Relaxed structures from a DFT study of these cases:
- RuO4 adsorbed on a full inhibitor layer of pivalic acid (bound by tBuCOOH + OH* → C5H9O2* + H2O; 2.8 per nm²) on amorphous SiO2 with 4.1 OH per nm²
- the reaction [C5H8O2]H* + RuO4 → [C5H8O2]ORuO2(OH)* at a full inhibitor layer of pivalic acid (bound by tBuCOOH + OH* → C5H9O2* + H2O; 2.8 per nm²) on amorphous SiO2 with 4.1 OH per nm²
- the reaction O-H* + RuO4 → O-RuO3(OH)* at a full inhibitor layer of pivalic acid (bound by tBuCOOH + OH* → C5H9O2* + H2O; 2.8 per nm²) on amorphous SiO2 with 4.1 OH per nm²
- RuO4 adsorbed on a full inhibitor layer of pivalic acid (bound by tBuCOOH + OH* → C5H9O2* + H2O; 2.8 per nm²), less one molecule per cell, on amorphous SiO2 with 4.1 OH per nm²
- the reaction O-H* + RuO4 → O-RuO3(OH)* at a full inhibitor layer of pivalic acid (bound by tBuCOOH + OH* → C5H9O2* + H2O; 2.8 per nm²), less one molecule per cell, on amorphous SiO2 with 4.1 OH per nm²
- the reaction [C5H8O2]H* + RuO4 → [C5H8O2]ORuO2(OH)* at a full inhibitor layer of pivalic acid (bound by tBuCOOH + OH* → C5H9O2* + H2O; 2.8 per nm²), less one molecule per cell, on amorphous SiO2 with 4.1 OH per nm²

They can include metastable forms and reference structures, such as a clean host or a free molecule. Learned potentials proposed many of the starting structures, and made any amorphous part.

A slab (C20H44O68RuSi29), relaxed in r2SCAN+rVV10 with the first 34 atoms held:
162
Lattice="12.0481 0 0 -0.1842 12.0409 0 0 0 27.5" pbc="T T F"
H 6.495 8.504 6
H 1.397 2.37 6.221
H 5.891 4.253 6.189
H 11.44 11.547 6.235
O 0.269 11.591 6.618
O 0.771 2.226 6.933
O 8.161 3.645 7.092
H 10.633 4.226 7.212
Si 6.606 3.958 7.436
Si 6.571 8.685 7.449
Si 0.771 0.764 7.654
O 7.192 10.182 7.743
H 2.94 4.14 7.884
Si 9.444 3.98 8.027
O 5.941 2.668 8.148
O 7.549 7.546 8.092
O 5.076 8.57 8.086
O 2.237 0.405 8.21
O 6.488 5.182 8.481
O 9.145 0.083 8.704
O 11.695 0.874 8.784
O 9.067 5.368 8.81
O 3.884 10.753 8.875
O 9.703 2.679 8.951
Si 7.654 6.183 8.968
Si 7.948 10.878 9
Si 3.326 0.06 9.347
Si 10.2 1.178 9.301
Si 4.285 9.267 9.312
O 8.806 9.659 9.647
O 2.968 8.441 9.835
O 6.863 11.426 10.101
O 5.329 9.28 10.562
O 2.308 11.819 10.685
Si 3.002 4.303 9.334
O 2.988 5.897 9.482
O 4.472 1.166 9.659
Si 5.358 2.52 9.667
O 4.375 3.752 9.984
O 1.795 3.606 10.165
O 7.28 6.488 10.495
Si 2.839 7.03 10.593
O 6.511 2.634 10.823
O 10.315 1.095 10.908
Si 9.209 9.476 11.205
O 1.398 6.804 11.316
O 10.697 10.006 11.444
O 11.721 3.262 11.55
O 4.13 7.035 11.59
Si 1.29 3.316 11.68
O 9.02 7.966 11.722
Si 7.107 11.468 11.716
O 9.021 3.162 11.799
Si 10.441 2.36 11.925
Si 7.68 7.075 11.93
Si 4.983 8.394 11.925
Si 7.58 2.441 12.027
Si 2.012 0.305 12.131
O 7.902 0.861 12.093
O 8.206 10.368 12.095
O 1.98 1.939 12.223
O 0.307 11.858 12.248
O 6.424 7.939 12.519
O 1.649 4.582 12.664
Si 11.457 10.631 12.721
Si 1.125 6.123 12.772
O 5.887 11.234 12.761
O 8.057 5.86 12.906
O 4.003 9.231 12.899
O 0.308 9.395 13.241
O 2.77 11.59 13.208
O 10.732 1.829 13.42
O 11.647 6.143 13.366
O 7.088 2.783 13.549
O 1.876 7.175 13.769
O 10.385 11.241 13.805
Si 3.353 10.279 13.957
Si 1.118 8.516 14.327
Si 10.304 0.677 14.448
Si 5.938 11.269 14.409
Si 8.45 5.748 14.464
O 9.082 4.303 14.742
H 4.655 6.957 14.714
Si 7.403 1.846 14.85
H 4.888 4.465 14.79
O 9.567 6.891 14.823
O 6.216 0.76 14.903
O 8.771 0.975 14.858
Si 11.16 6.62 14.861
O 2.264 9.497 14.888
H 9.059 9.958 14.937
O 7.155 10.327 14.926
O 4.524 10.73 14.962
O 1.034 0.246 15.069
O 6.998 6.088 15.171
O -0.036 7.941 15.327
H 9.34 4.016 15.649
C 4.565 4.498 15.832
C 4.423 6.981 15.779
O 11.083 0.79 15.9
H 3.475 4.478 15.86
H 3.34 6.91 15.891
O 9.29 9.839 15.877
C 0.349 0.491 16.032
O 11.482 5.481 15.988
H 4.746 7.939 16.188
O 7.292 2.638 16.289
H 4.943 3.611 16.342
C 6.561 5.792 16.41
C 5.049 5.796 16.515
Ru 7.669 9.986 16.84
H 2.889 0.88 16.929
O 1.423 5.169 16.938
C 0.308 5.601 17.034
O 6.821 8.551 16.981
O 9.3 3.188 17.12
H 2.326 11.207 17.085
O 6.65 11.292 17.187
C 8.164 2.805 17.308
O 7.332 5.502 17.296
H 10.425 7.677 17.43
C 2.312 0.153 17.503
C 0.821 0.481 17.468
H 1.145 2.635 17.585
H -0.062 10.468 17.737
H 9.681 6.109 17.809
H 5.94 1.252 18.028
H 11.55 2.132 18.003
C 4.639 5.818 17.985
H 0.844 8.099 18.014
C 0.555 1.862 18.082
H 3.557 5.711 18.051
C 10.417 6.844 18.137
O 8.714 10.011 18.172
C -0.17 11.446 18.213
H 10.818 11.693 18.239
C 11.806 6.234 18.308
H 5.549 2.937 18.375
H 2.662 0.17 18.537
H 8.333 0.375 18.491
H 5.106 5.007 18.542
H 4.936 6.759 18.454
C 6.157 2.09 18.69
C 7.639 2.443 18.692
C 0.759 7.305 18.759
H 1.747 6.875 18.921
H 11.076 4.311 19.024
H 0.837 1.845 19.137
H 10.086 7.243 19.099
C 8.475 1.234 19.151
H 9.537 1.48 19.178
H 0.197 11.369 19.239
C 11.754 5.102 19.348
H 7.316 4.477 19.402
H 0.697 4.672 19.5
H 8.964 3.89 19.635
H 5.855 1.814 19.703
C 7.912 3.605 19.659
H 0.412 7.751 19.694
H 8.154 0.942 20.152
H 11.392 5.503 20.297
H 7.663 3.281 20.672

A slab (C20H44O68RuSi29), relaxed in r2SCAN+rVV10 with the first 34 atoms held:
162
Lattice="12.0481 0 0 -0.1842 12.0409 0 0 0 27.5" pbc="T T F"
H 6.495 8.504 6
H 1.397 2.37 6.221
H 5.891 4.253 6.189
H 11.44 11.547 6.235
O 0.269 11.591 6.618
O 0.771 2.226 6.933
O 8.161 3.645 7.092
H 10.633 4.226 7.212
Si 6.606 3.958 7.436
Si 6.571 8.685 7.449
Si 0.771 0.764 7.654
O 7.192 10.182 7.743
H 2.94 4.14 7.884
Si 9.444 3.98 8.027
O 5.941 2.668 8.148
O 7.549 7.546 8.092
O 5.076 8.57 8.086
O 2.237 0.405 8.21
O 6.488 5.182 8.481
O 9.145 0.083 8.704
O 11.695 0.874 8.784
O 9.067 5.368 8.81
O 3.884 10.753 8.875
O 9.703 2.679 8.951
Si 7.654 6.183 8.968
Si 7.948 10.878 9
Si 3.326 0.06 9.347
Si 10.2 1.178 9.301
Si 4.285 9.267 9.312
O 8.806 9.659 9.647
O 2.968 8.441 9.835
O 6.863 11.426 10.101
O 5.329 9.28 10.562
O 2.308 11.819 10.685
Si 3.001 4.303 9.334
O 2.987 5.897 9.482
O 4.472 1.166 9.659
Si 5.357 2.521 9.667
O 4.374 3.752 9.983
O 1.793 3.607 10.165
O 7.282 6.486 10.496
Si 2.839 7.03 10.594
O 6.51 2.636 10.824
O 10.314 1.095 10.908
Si 9.211 9.476 11.204
O 1.399 6.805 11.319
O 10.699 10.005 11.443
O 11.721 3.261 11.553
O 4.131 7.035 11.59
Si 1.29 3.317 11.681
O 9.02 7.966 11.722
Si 7.107 11.468 11.716
O 9.021 3.163 11.796
Si 10.44 2.36 11.925
Si 7.679 7.075 11.931
Si 4.983 8.395 11.925
Si 7.58 2.443 12.027
Si 2.012 0.306 12.131
O 7.897 0.862 12.095
O 8.21 10.371 12.095
O 1.981 1.94 12.222
O 0.307 11.859 12.244
O 6.423 7.942 12.519
O 1.652 4.582 12.665
Si 11.458 10.632 12.719
Si 1.129 6.123 12.776
O 5.888 11.225 12.759
O 8.053 5.863 12.912
O 4 9.23 12.898
O 0.31 9.396 13.238
O 2.771 11.592 13.206
O 10.724 1.832 13.422
O 11.652 6.139 13.373
O 7.092 2.788 13.55
O 1.879 7.177 13.772
O 10.387 11.243 13.803
Si 3.351 10.28 13.955
Si 1.119 8.519 14.327
Si 10.301 0.677 14.449
Si 5.935 11.269 14.407
Si 8.446 5.764 14.471
H 4.656 7.011 14.73
Si 7.4 1.845 14.848
O 9.067 4.316 14.761
H 4.867 4.526 14.791
O 9.571 6.902 14.817
O 6.211 0.762 14.888
O 8.767 0.971 14.862
Si 11.162 6.624 14.864
O 2.262 9.503 14.889
H 9.042 9.911 14.915
O 7.15 10.326 14.934
O 4.523 10.73 14.961
O 1.034 0.288 15.051
O 7.002 6.128 15.18
O -0.034 7.946 15.328
H 9.322 4.029 15.668
C 4.548 4.556 15.835
C 4.444 7.043 15.798
O 11.082 0.793 15.901
H 3.458 4.551 15.867
H 3.362 7.002 15.93
O 9.289 9.819 15.854
C 0.355 0.521 16.021
O 11.475 5.494 16.004
H 4.802 7.992 16.2
O 7.276 2.63 16.291
H 4.916 3.66 16.336
C 6.563 5.815 16.415
C 5.052 5.843 16.525
Ru 7.691 10.032 16.843
H 2.899 0.954 16.88
O 1.426 5.238 16.953
C 0.299 5.641 17.049
O 9.281 3.169 17.134
O 6.867 8.592 17.065
H 2.365 11.276 17.058
O 6.657 11.333 17.171
C 8.142 2.794 17.315
O 7.331 5.493 17.291
H 10.402 7.697 17.431
C 2.341 0.224 17.469
C 0.845 0.529 17.451
H 1.136 2.689 17.546
H -0.01 10.51 17.742
H 9.661 6.126 17.802
H 5.882 1.285 18.026
H 11.555 2.162 17.993
C 4.647 5.863 17.996
C 0.566 1.91 18.057
H 3.563 5.774 18.064
C 10.39 6.864 18.138
H 0.81 8.132 18.053
O 8.764 10.14 18.149
C -0.12 11.489 18.215
C 11.78 6.26 18.321
H 10.865 11.724 18.259
H 5.527 2.979 18.367
H 2.704 0.257 18.498
H 8.224 0.347 18.528
H 5.101 5.041 18.548
H 4.96 6.796 18.469
C 6.114 2.119 18.688
C 7.604 2.441 18.697
C 0.721 7.334 18.792
H 11.051 4.328 19.013
H 1.71 6.909 18.963
H 0.864 1.906 19.109
H 10.047 7.26 19.097
C 8.41 1.217 19.166
H 9.48 1.426 19.166
H 0.266 11.42 19.234
H 7.339 4.489 19.39
C 11.722 5.119 19.351
H 0.665 4.693 19.511
H 5.8 1.854 19.7
C 7.898 3.597 19.665
H 8.959 3.843 19.662
H 0.36 7.771 19.726
H 8.1 0.955 20.179
H 11.347 5.511 20.299
H 7.615 3.288 20.673

A slab (C20H44O64Si29), relaxed in r2SCAN+rVV10 with the first 34 atoms held:
157
Lattice="12.0481 0 0 -0.1842 12.0409 0 0 0 27.5" pbc="T T F"
H 6.495 8.504 6
H 1.397 2.37 6.221
H 5.891 4.253 6.189
H 11.44 11.547 6.235
O 0.269 11.591 6.618
O 0.771 2.226 6.933
O 8.161 3.645 7.092
H 10.633 4.226 7.212
Si 6.606 3.958 7.436
Si 6.571 8.685 7.449
Si 0.771 0.764 7.654
O 7.192 10.182 7.743
H 2.94 4.14 7.884
Si 9.444 3.98 8.027
O 5.941 2.668 8.148
O 7.549 7.546 8.092
O 5.076 8.57 8.086
O 2.237 0.405 8.21
O 6.488 5.182 8.481
O 9.145 0.083 8.704
O 11.695 0.874 8.784
O 9.067 5.368 8.81
O 3.884 10.753 8.875
O 9.703 2.679 8.951
Si 7.654 6.183 8.968
Si 7.948 10.878 9
Si 3.326 0.06 9.347
Si 10.2 1.178 9.301
Si 4.285 9.267 9.312
O 8.806 9.659 9.647
O 2.968 8.441 9.835
O 6.863 11.426 10.101
O 5.329 9.28 10.562
O 2.308 11.819 10.685
Si 3.004 4.295 9.328
O 3.003 5.89 9.463
O 4.471 1.163 9.66
Si 5.353 2.518 9.652
O 4.374 3.746 9.99
O 1.795 3.577 10.137
O 7.328 6.446 10.527
Si 2.842 7.02 10.575
O 6.558 2.642 10.738
O 10.34 1.106 10.909
Si 9.196 9.487 11.22
O 1.405 6.767 11.292
O 10.681 10.015 11.501
O 11.754 3.274 11.59
O 4.128 7.032 11.579
Si 1.327 3.306 11.669
O 9.016 7.974 11.739
Si 7.098 11.495 11.711
O 9.057 3.182 11.771
Si 10.468 2.366 11.934
Si 4.977 8.391 11.914
Si 7.604 2.475 11.952
Si 7.684 7.08 11.963
Si 2.003 0.286 12.137
O 7.907 0.892 12.082
O 8.175 10.375 12.092
O 1.983 1.917 12.215
O 0.31 11.829 12.342
O 6.41 7.936 12.507
O 1.776 4.564 12.617
O 5.853 11.295 12.724
Si 1.237 6.094 12.772
Si 11.401 10.634 12.809
O 4.018 9.247 12.888
O 8.029 5.936 13.047
O 2.757 11.601 13.237
O 10.728 1.823 13.431
O 7.021 2.909 13.408
O 11.788 6.042 13.424
O 0.218 9.394 13.389
O 1.971 7.237 13.679
O 10.302 11.275 13.845
Si 3.38 10.29 13.953
Si 1.175 8.501 14.34
Si 5.926 11.387 14.374
Si 10.173 0.715 14.454
Si 8.615 5.717 14.524
Si 7.272 1.992 14.723
O 9.208 4.23 14.677
O 6.094 0.904 14.785
O 8.67 1.189 14.817
Si 11.354 6.502 14.929
O 9.774 6.795 14.912
O 2.32 9.487 14.89
O 4.557 10.755 14.944
O 7.218 10.698 15.024
H 7.229 9.725 15.115
O 7.234 8.057 15.286
O 0.154 7.81 15.41
O 0.685 11.933 15.546
H 9.322 3.93 15.606
O 1.699 5.042 15.605
O 7.41 5.881 15.67
O 10.877 0.729 15.948
H 4.222 6.526 15.867
C 6.907 7.09 15.943
O 7.044 2.875 16.09
O 11.594 5.368 16.116
C 11.774 12.007 16.269
C 0.801 4.944 16.405
H 5.121 5.148 16.513
H 4.888 8.898 16.518
H 10.645 9.574 16.526
C 4.774 6.157 16.734
C 5.939 7.086 17.104
H 1.09 9.786 17.148
H 9.496 10.774 17.131
C 7.784 2.904 17.209
O 8.913 3.346 17.211
H 1.993 2.61 17.29
C 10.431 10.257 17.35
H 6.648 0.446 17.35
C 5.433 8.498 17.372
H 3.06 3.992 17.519
H 5.095 2.403 17.601
H 4.083 6.11 17.577
H 6.256 9.181 17.593
C 11.587 11.251 17.575
H 11.472 2.908 17.662
C 0.957 4.441 17.827
C 2.162 3.505 17.894
C 0.824 10.504 17.921
H 1.661 11.196 18.032
H 8.247 0.456 18.111
H 7.084 5.549 18.15
C 7.209 0.774 18.226
H 4.758 8.481 18.23
C 11.743 3.737 18.315
H 2.089 6.241 18.346
C 6.68 6.544 18.336
H 10.296 9.66 18.256
C 7.108 2.3 18.424
H 10.893 4.415 18.351
H 10.525 0.77 18.455
C 5.633 2.7 18.5
H 5.515 3.776 18.636
H 0.346 6.38 18.619
H 7.505 7.202 18.617
C 11.408 0.18 18.703
C 1.2 5.702 18.677
H 0.183 0.867 18.909
H 2.33 3.197 18.928
H 0.688 9.968 18.863
H 6.791 0.278 19.105
H 5.985 6.49 19.177
H 11.918 3.343 19.319
H 5.174 2.199 19.355
H 8.904 2.417 19.642
H 11.02 11.651 19.613
C 7.856 2.717 19.687
H 1.338 5.411 19.721
H 7.823 3.799 19.826
H 7.394 2.245 20.556

A slab (C20H44O68RuSi29), relaxed in r2SCAN+rVV10 with the first 34 atoms held:
162
Lattice="12.0481 0 0 -0.1842 12.0409 0 0 0 27.5" pbc="T T F"
H 6.495 8.504 6
H 1.397 2.37 6.221
H 5.891 4.253 6.189
H 11.44 11.547 6.235
O 0.269 11.591 6.618
O 0.771 2.226 6.933
O 8.161 3.645 7.092
H 10.633 4.226 7.212
Si 6.606 3.958 7.436
Si 6.571 8.685 7.449
Si 0.771 0.764 7.654
O 7.192 10.182 7.743
H 2.94 4.14 7.884
Si 9.444 3.98 8.027
O 5.941 2.668 8.148
O 7.549 7.546 8.092
O 5.076 8.57 8.086
O 2.237 0.405 8.21
O 6.488 5.182 8.481
O 9.145 0.083 8.704
O 11.695 0.874 8.784
O 9.067 5.368 8.81
O 3.884 10.753 8.875
O 9.703 2.679 8.951
Si 7.654 6.183 8.968
Si 7.948 10.878 9
Si 3.326 0.06 9.347
Si 10.2 1.178 9.301
Si 4.285 9.267 9.312
O 8.806 9.659 9.647
O 2.968 8.441 9.835
O 6.863 11.426 10.101
O 5.329 9.28 10.562
O 2.308 11.819 10.685
Si 3.004 4.294 9.328
O 3.004 5.89 9.462
O 4.472 1.163 9.659
Si 5.353 2.518 9.653
O 4.373 3.745 9.99
O 1.792 3.578 10.134
O 7.326 6.448 10.525
Si 2.84 7.02 10.574
O 6.557 2.64 10.742
O 10.339 1.105 10.909
Si 9.194 9.49 11.22
O 1.402 6.768 11.288
O 10.673 10.029 11.502
O 11.752 3.272 11.589
O 4.127 7.031 11.579
Si 1.325 3.308 11.667
O 9.017 7.975 11.737
Si 7.094 11.494 11.712
O 9.056 3.179 11.776
Si 10.467 2.364 11.937
Si 4.978 8.389 11.913
Si 7.602 2.472 11.957
Si 7.688 7.078 11.96
Si 2.005 0.289 12.137
O 7.906 0.889 12.086
O 8.166 10.37 12.093
O 1.985 1.92 12.211
O 0.313 11.829 12.341
O 6.409 7.929 12.512
O 1.772 4.568 12.612
O 5.846 11.296 12.721
Si 1.23 6.097 12.769
Si 11.397 10.642 12.811
O 4.018 9.244 12.888
O 8.042 5.927 13.034
O 2.77 11.608 13.232
O 10.728 1.824 13.435
O 7.023 2.906 13.414
O 11.779 6.048 13.419
O 0.203 9.393 13.385
O 1.962 7.243 13.672
Si 3.38 10.294 13.95
O 10.304 11.28 13.854
Si 1.165 8.505 14.334
Si 5.925 11.387 14.371
Si 10.18 0.72 14.468
Si 8.614 5.711 14.518
Si 7.273 1.99 14.732
O 9.195 4.225 14.707
O 6.094 0.901 14.786
O 8.676 1.194 14.831
Si 11.348 6.503 14.927
O 9.766 6.789 14.911
O 2.307 9.499 14.877
O 4.561 10.742 14.945
O 7.223 10.706 15.014
H 4.348 7.642 15.093
H 7.252 9.734 15.101
H 4.478 5.884 15.287
O 7.262 8.077 15.305
O 0.149 7.812 15.407
O 0.902 0.008 15.457
H 9.292 3.949 15.647
O 1.676 5.014 15.561
O 7.36 5.883 15.612
C 4.413 6.834 15.821
C 6.824 7.084 15.845
O 10.891 0.735 15.961
O 7.04 2.876 16.093
O 11.588 5.372 16.113
C 12.039 0.055 16.242
C 0.796 4.937 16.383
H 3.493 6.828 16.405
H 10.886 9.626 16.656
C 5.619 7.051 16.754
H 5.405 9.203 16.815
H 5.799 4.929 17.145
H 1.344 9.974 17.103
C 7.757 2.886 17.232
H 7.151 0.26 17.312
H 1.94 2.578 17.277
O 8.854 3.4 17.273
H 9.717 10.78 17.317
H 5.178 1.859 17.444
H 3.051 3.94 17.441
C 5.488 8.369 17.511
C 10.694 10.321 17.475
C 11.805 11.383 17.584
H 11.416 2.991 17.705
C 5.768 5.862 17.715
C 0.976 4.452 17.807
C 2.154 3.481 17.855
C 1.102 10.718 17.859
H 1.909 11.454 17.865
H 4.586 8.352 18.124
H 8.626 0.601 18.23
C 7.54 0.696 18.235
H 6.349 8.54 18.162
C 11.748 3.811 18.342
H 6.684 5.949 18.303
H 2.204 6.201 18.273
C 7.111 2.17 18.403
C 5.585 2.25 18.376
H 10.932 4.528 18.4
H 10.663 9.748 18.405
H 10.749 0.888 18.502
H 5.229 3.272 18.511
O 4.617 5.776 18.543
C 1.292 5.719 18.627
H 0.471 6.436 18.577
C 11.658 0.325 18.709
H 1.071 10.229 18.835
H 0.425 1.035 18.859
H 2.354 3.195 18.89
H 7.144 0.121 19.075
H 5.187 1.656 19.202
H 11.937 3.414 19.343
H 11.335 11.809 19.638
H 8.753 2.644 19.746
C 7.667 2.732 19.71
H 1.428 5.434 19.675
H 7.407 3.787 19.824
Ru 4.536 5.98 20.399
O 6.401 6.279 20.425
H 7.24 2.183 20.551
O 3.75 7.418 20.759
O 4.214 4.477 21.076
H 6.703 6.424 21.332

A slab (C15H36O67RuSi29), relaxed in r2SCAN+rVV10 with the first 34 atoms held:
148
Lattice="12.0481 0 0 -0.1842 12.0409 0 0 0 27.5" pbc="T T F"
H 6.495 8.504 6
H 1.397 2.37 6.221
H 5.891 4.253 6.189
H 11.44 11.547 6.235
O 0.269 11.591 6.618
O 0.771 2.226 6.933
O 8.161 3.645 7.092
H 10.633 4.226 7.212
Si 6.606 3.958 7.436
Si 6.571 8.685 7.449
Si 0.771 0.764 7.654
O 7.192 10.182 7.743
H 2.94 4.14 7.884
Si 9.444 3.98 8.027
O 5.941 2.668 8.148
O 7.549 7.546 8.092
O 5.076 8.57 8.086
O 2.237 0.405 8.21
O 6.488 5.182 8.481
O 9.145 0.083 8.704
O 11.695 0.874 8.784
O 9.067 5.368 8.81
O 3.884 10.753 8.875
O 9.703 2.679 8.951
Si 7.654 6.183 8.968
Si 7.948 10.878 9
Si 3.326 0.06 9.347
Si 10.2 1.178 9.301
Si 4.285 9.267 9.312
O 8.806 9.659 9.647
O 2.968 8.441 9.835
O 6.863 11.426 10.101
O 5.329 9.28 10.562
O 2.308 11.819 10.685
Si 3.006 4.3 9.336
O 2.997 5.894 9.485
O 4.471 1.164 9.659
Si 5.361 2.516 9.669
O 4.381 3.75 9.985
O 1.801 3.596 10.163
O 7.303 6.472 10.508
Si 2.846 7.029 10.595
O 6.515 2.609 10.825
O 10.336 1.1 10.896
Si 9.188 9.48 11.215
O 1.415 6.806 11.328
O 10.66 10.043 11.472
O 11.725 3.282 11.559
O 4.138 7.038 11.592
Si 1.295 3.324 11.683
O 9.02 7.971 11.733
Si 7.09 11.498 11.705
O 9.024 3.173 11.776
Si 10.443 2.37 11.907
Si 4.992 8.392 11.924
Si 7.597 2.432 12.023
Si 7.695 7.056 11.951
Si 2.005 0.3 12.131
O 7.961 0.857 12.073
O 8.141 10.342 12.11
O 1.965 1.932 12.221
O 0.312 11.842 12.344
O 6.432 7.933 12.52
O 1.699 4.58 12.657
O 5.839 11.353 12.722
Si 1.167 6.122 12.789
Si 11.44 10.6 12.769
O 4.023 9.259 12.887
O 8.087 5.872 12.952
O 0.311 9.361 13.234
O 2.745 11.62 13.253
O 10.719 1.771 13.363
O 11.705 6.127 13.387
O 7.092 2.746 13.541
O 1.93 7.179 13.782
O 10.383 11.196 13.874
Si 3.365 10.288 13.957
H 7.773 10.061 14.119
Si 1.128 8.499 14.342
Si 10.33 0.668 14.447
Si 5.942 11.305 14.374
Si 8.55 5.689 14.493
O 9.17 4.216 14.661
O 7.159 10.33 14.815
O 8.822 1.011 14.899
Si 7.439 1.857 14.87
Si 11.28 6.535 14.941
O 9.675 6.79 14.9
H 5.075 7.414 14.864
O 2.263 9.522 14.877
O 4.54 10.762 14.947
O 6.273 0.748 14.978
H 4.573 5.025 15.253
O 7.12 5.998 15.259
O -0.007 7.937 15.347
H 9.448 3.896 15.549
O -0.018 2.878 15.56
O 11.354 0.756 15.739
H 11.856 4.517 15.857
C 5.031 7.643 15.928
H 2.552 0.831 16.043
O 11.76 5.471 16.033
C 0.032 1.819 16.141
H 5.733 8.451 16.132
H 4.028 8.001 16.165
O 7.304 2.714 16.267
C 4.409 5.255 16.307
H 3.368 5.567 16.429
C 6.761 5.937 16.553
H 1.278 11.573 16.566
C 5.329 6.401 16.769
O 8.258 8.307 16.799
C 1.947 0.459 16.874
H 4.568 4.349 16.893
O 9.21 10.9 16.895
O 9.382 3.069 17.034
H 2.234 3.195 16.965
C 0.918 1.508 17.328
C 8.213 2.848 17.266
O 7.503 5.516 17.408
Ru 8.184 9.772 17.615
O 6.59 10.323 17.641
H 2.621 0.234 17.703
C 1.623 2.786 17.77
H 5.604 2.256 18.07
H 0.906 3.552 18.07
H 11.594 0.029 18.155
H 7.36 0.498 18.16
C 5.107 6.711 18.247
H 4.068 7.005 18.403
C 0.055 0.943 18.463
H 2.273 2.567 18.62
H 5.963 3.907 18.605
H 5.746 7.535 18.573
C 7.675 2.588 18.658
H 8.99 0.843 18.788
H 11.352 1.672 18.775
C 6.177 2.855 18.778
C 7.93 1.086 18.881
H 5.324 5.853 18.882
O 8.69 9.534 19.202
H 0.692 0.716 19.32
H 8.309 4.478 19.506
H 9.529 3.203 19.608
C 8.462 3.413 19.675
H 5.852 2.598 19.788
H 7.592 0.811 19.882
H 8.121 3.16 20.681

A slab (C15H36O67RuSi29), relaxed in r2SCAN+rVV10 with the first 34 atoms held:
148
Lattice="12.0481 0 0 -0.1842 12.0409 0 0 0 27.5" pbc="T T F"
H 6.495 8.504 6
H 1.397 2.37 6.221
H 5.891 4.253 6.189
H 11.44 11.547 6.235
O 0.269 11.591 6.618
O 0.771 2.226 6.933
O 8.161 3.645 7.092
H 10.633 4.226 7.212
Si 6.606 3.958 7.436
Si 6.571 8.685 7.449
Si 0.771 0.764 7.654
O 7.192 10.182 7.743
H 2.94 4.14 7.884
Si 9.444 3.98 8.027
O 5.941 2.668 8.148
O 7.549 7.546 8.092
O 5.076 8.57 8.086
O 2.237 0.405 8.21
O 6.488 5.182 8.481
O 9.145 0.083 8.704
O 11.695 0.874 8.784
O 9.067 5.368 8.81
O 3.884 10.753 8.875
O 9.703 2.679 8.951
Si 7.654 6.183 8.968
Si 7.948 10.878 9
Si 3.326 0.06 9.347
Si 10.2 1.178 9.301
Si 4.285 9.267 9.312
O 8.806 9.659 9.647
O 2.968 8.441 9.835
O 6.863 11.426 10.101
O 5.329 9.28 10.562
O 2.308 11.819 10.685
Si 3.005 4.304 9.335
O 2.992 5.897 9.486
O 4.468 1.166 9.66
Si 5.356 2.519 9.664
O 4.379 3.753 9.984
O 1.801 3.601 10.165
O 7.316 6.462 10.516
Si 2.845 7.031 10.597
O 6.518 2.62 10.807
O 10.336 1.098 10.897
Si 9.196 9.482 11.214
O 1.413 6.811 11.33
O 10.678 10.032 11.462
O 11.728 3.282 11.555
O 4.136 7.04 11.593
Si 1.296 3.328 11.684
O 9.022 7.974 11.732
Si 7.099 11.491 11.707
O 9.029 3.181 11.753
Si 10.443 2.375 11.898
Si 4.991 8.395 11.926
Si 7.601 2.442 11.999
Si 7.697 7.063 11.959
Si 2.008 0.304 12.131
O 7.947 0.865 12.069
O 8.172 10.363 12.107
O 1.969 1.937 12.224
O 0.313 11.851 12.342
O 6.428 7.934 12.519
O 1.688 4.585 12.663
O 5.855 11.319 12.726
Si 1.159 6.13 12.791
Si 11.443 10.606 12.759
O 4.016 9.256 12.89
O 8.083 5.899 12.99
O 0.313 9.374 13.246
O 2.744 11.62 13.253
O 10.705 1.786 13.361
O 11.695 6.146 13.386
O 7.107 2.777 13.513
O 1.923 7.183 13.788
O 10.38 11.211 13.855
Si 3.367 10.29 13.96
Si 1.134 8.509 14.348
Si 10.319 0.676 14.435
Si 5.944 11.295 14.379
Si 8.549 5.732 14.532
H 7.954 10.258 14.489
O 9.177 4.263 14.709
Si 7.424 1.859 14.823
O 6.244 0.769 14.916
O 8.8 0.985 14.883
Si 11.281 6.545 14.944
O 9.681 6.834 14.926
O 2.269 9.524 14.886
O 7.097 10.314 14.922
H 4.654 5.419 14.969
O 4.537 10.763 14.951
H 5.367 7.819 15.197
O 7.147 6.063 15.329
O -0.004 7.95 15.358
O 11.919 2.899 15.542
H 9.414 3.936 15.606
O 11.325 0.758 15.751
H 11.84 4.524 15.848
H 2.519 0.837 15.951
C 4.438 5.381 16.038
O 11.788 5.483 16.023
C -0.008 1.846 16.122
O 7.308 2.733 16.2
H 3.389 5.65 16.187
C 5.139 7.779 16.262
O 9.696 9.818 16.272
H 4.581 4.354 16.386
H 4.102 8.088 16.41
C 6.771 5.931 16.618
H 1.256 11.611 16.574
H 2.24 3.247 16.735
C 1.943 0.505 16.819
C 5.328 6.363 16.819
H 5.783 8.5 16.769
O 9.338 3.042 17.09
C 8.179 2.726 17.241
C 0.946 1.586 17.266
O 7.512 5.496 17.466
H 2.646 0.309 17.631
C 1.684 2.88 17.598
H 7.61 0.171 17.714
Ru 10.408 9.27 17.695
H 5.611 1.731 17.789
O 10.27 7.6 17.809
O -0.021 9.731 17.753
H 0.994 3.665 17.912
H 11.668 0.174 18.267
C 4.981 6.335 18.304
H 2.391 2.695 18.41
H 3.945 6.651 18.438
C 0.14 1.106 18.481
C 7.602 2.208 18.539
H 5.766 3.357 18.469
H 9.103 0.619 18.562
C 8.017 0.72 18.568
C 6.08 2.319 18.579
H 5.093 5.336 18.724
H 11.456 1.858 18.78
H 5.626 7.009 18.871
O 9.607 9.974 19
H 0.821 0.932 19.316
H 7.633 0.261 19.48
H 5.721 1.952 19.542
H 9.323 2.874 19.684
C 8.237 2.958 19.709
H 7.975 4.016 19.672
H 7.876 2.535 20.648
